Relaxed structures: TiMo2Si3Ge3

A uniaxial stress strained TiMo2Si3Ge3 along [010]. Positive strain is tensile. Indices refer to the conventional cell of the ordered crystal (C2). The atoms and the rest of the lattice relaxed, so that the only stress is the imposed one.

TiMo2Si3Ge3 (C2), relaxed in LDA (VASP):
{"group": "C2", "cell": {"a": 4.743, "b": 8.171, "c": 6.529, "beta": 90.11}, "sites": [["Ge", "2a", 0, 0.3409, 0], ["Ge", "4c", 0.2484, 0.5831, 0.669], ["Mo", "4c", 0.2466, 0.7505, 0.3316], ["Si", "2a", 0, 0.6613, 0], ["Si", "4c", 0.2469, 0.416, 0.3336], ["Ti", "2a", 0, 0.9986, 0]]}

TiMo2Si3Ge3 (C2), -1.2% uniaxial strain along [010], relaxed in r2SCAN (our DFT code):
{"group": "C2", "cell": {"a": 4.795, "b": 8.138, "c": 6.576, "beta": 90.11}, "sites": [["Ge", "2a", 0, 0.3418, 0], ["Ge", "4c", 0.2466, 0.5832, 0.6691], ["Mo", "4c", 0.2466, 0.7503, 0.3307], ["Si", "2a", 0, 0.6601, 0], ["Si", "4c", 0.2449, 0.4163, 0.3338], ["Ti", "2a", 0, 0.9986, 0]]}

TiMo2Si3Ge3 (C2), -1.2% uniaxial strain along [010], relaxed in PBEsol (our DFT code):
{"group": "C2", "cell": {"a": 4.769, "b": 8.098, "c": 6.564, "beta": 90.1}, "sites": [["Ge", "2a", 0, 0.3407, 0], ["Ge", "4c", 0.2475, 0.5829, 0.6691], ["Mo", "4c", 0.2467, 0.7502, 0.3313], ["Si", "2a", 0, 0.6614, 0], ["Si", "4c", 0.246, 0.4166, 0.3336], ["Ti", "2a", 0, 0.9986, 0]]}

TiMo2Si3Ge3 (C2), +1.2% uniaxial strain along [010], relaxed in r2SCAN (our DFT code):
{"group": "C2", "cell": {"a": 4.776, "b": 8.336, "c": 6.551, "beta": 90.11}, "sites": [["Ge", "2a", 0, 0.3433, 0], ["Ge", "4c", 0.2471, 0.5839, 0.6683], ["Mo", "4c", 0.2466, 0.7508, 0.3308], ["Si", "2a", 0, 0.6588, 0], ["Si", "4c", 0.2458, 0.4148, 0.334], ["Ti", "2a", 0, 0.9989, 0]]}

TiMo2Si3Ge3 (C2), +1.2% uniaxial strain along [010], relaxed in PBEsol (our DFT code):
{"group": "C2", "cell": {"a": 4.749, "b": 8.295, "c": 6.539, "beta": 90.1}, "sites": [["Ge", "2a", 0, 0.3419, 0], ["Ge", "4c", 0.248, 0.5834, 0.6683], ["Mo", "4c", 0.2467, 0.7507, 0.3315], ["Si", "2a", 0, 0.6604, 0], ["Si", "4c", 0.2468, 0.4153, 0.3339], ["Ti", "2a", 0, 0.9988, 0]]}

TiMo2Si3Ge3 (C2), +2.4% uniaxial strain along [010], relaxed in r2SCAN (our DFT code):
{"group": "C2", "cell": {"a": 4.767, "b": 8.435, "c": 6.538, "beta": 90.11}, "sites": [["Ge", "2a", 0, 0.3443, 0], ["Ge", "4c", 0.2474, 0.5843, 0.6679], ["Mo", "4c", 0.2467, 0.7511, 0.3307], ["Si", "2a", 0, 0.6581, 0], ["Si", "4c", 0.2463, 0.4139, 0.3341], ["Ti", "2a", 0, 0.9991, 0]]}

TiMo2Si3Ge3 (C2), +2.4% uniaxial strain along [010], relaxed in PBEsol (our DFT code):
{"group": "C2", "cell": {"a": 4.739, "b": 8.394, "c": 6.526, "beta": 90.1}, "sites": [["Ge", "2a", 0, 0.3427, 0], ["Ge", "4c", 0.2482, 0.5838, 0.6679], ["Mo", "4c", 0.2467, 0.751, 0.3316], ["Si", "2a", 0, 0.6599, 0], ["Si", "4c", 0.2473, 0.4144, 0.334], ["Ti", "2a", 0, 0.999, 0]]}

TiMo2Si3Ge3 (C2), +2.4% uniaxial strain along [010], relaxed in LDA (VASP):
{"group": "C2", "cell": {"a": 4.722, "b": 8.367, "c": 6.503, "beta": 90.11}, "sites": [["Ge", "2a", 0, 0.3424, 0], ["Ge", "4c", 0.2489, 0.5838, 0.6681], ["Mo", "4c", 0.2467, 0.751, 0.3317], ["Si", "2a", 0, 0.6602, 0], ["Si", "4c", 0.2479, 0.4144, 0.3339], ["Ti", "2a", 0, 0.9989, 0]]}

TiMo2Si3Ge3 (C2), +2.4% uniaxial strain along [010], other dimensions held, relaxed in r2SCAN (our DFT code):
{"group": "C2", "cell": {"a": 4.786, "b": 8.435, "c": 6.563, "beta": 90.11}, "sites": [["Ge", "2a", 0, 0.3442, 0], ["Ge", "4c", 0.2473, 0.5843, 0.6679], ["Mo", "4c", 0.2467, 0.751, 0.3306], ["Si", "2a", 0, 0.6582, 0], ["Si", "4c", 0.2463, 0.4139, 0.3342], ["Ti", "2a", 0, 0.999, 0]]}

TiMo2Si3Ge3 (C2), +2.4% uniaxial strain along [010], other dimensions held, relaxed in PBEsol (our DFT code):
{"group": "C2", "cell": {"a": 4.759, "b": 8.394, "c": 6.551, "beta": 90.1}, "sites": [["Ge", "2a", 0, 0.3426, 0], ["Ge", "4c", 0.2481, 0.5838, 0.6679], ["Mo", "4c", 0.2467, 0.7509, 0.3315], ["Si", "2a", 0, 0.66, 0], ["Si", "4c", 0.2472, 0.4145, 0.3341], ["Ti", "2a", 0, 0.9989, 0]]}
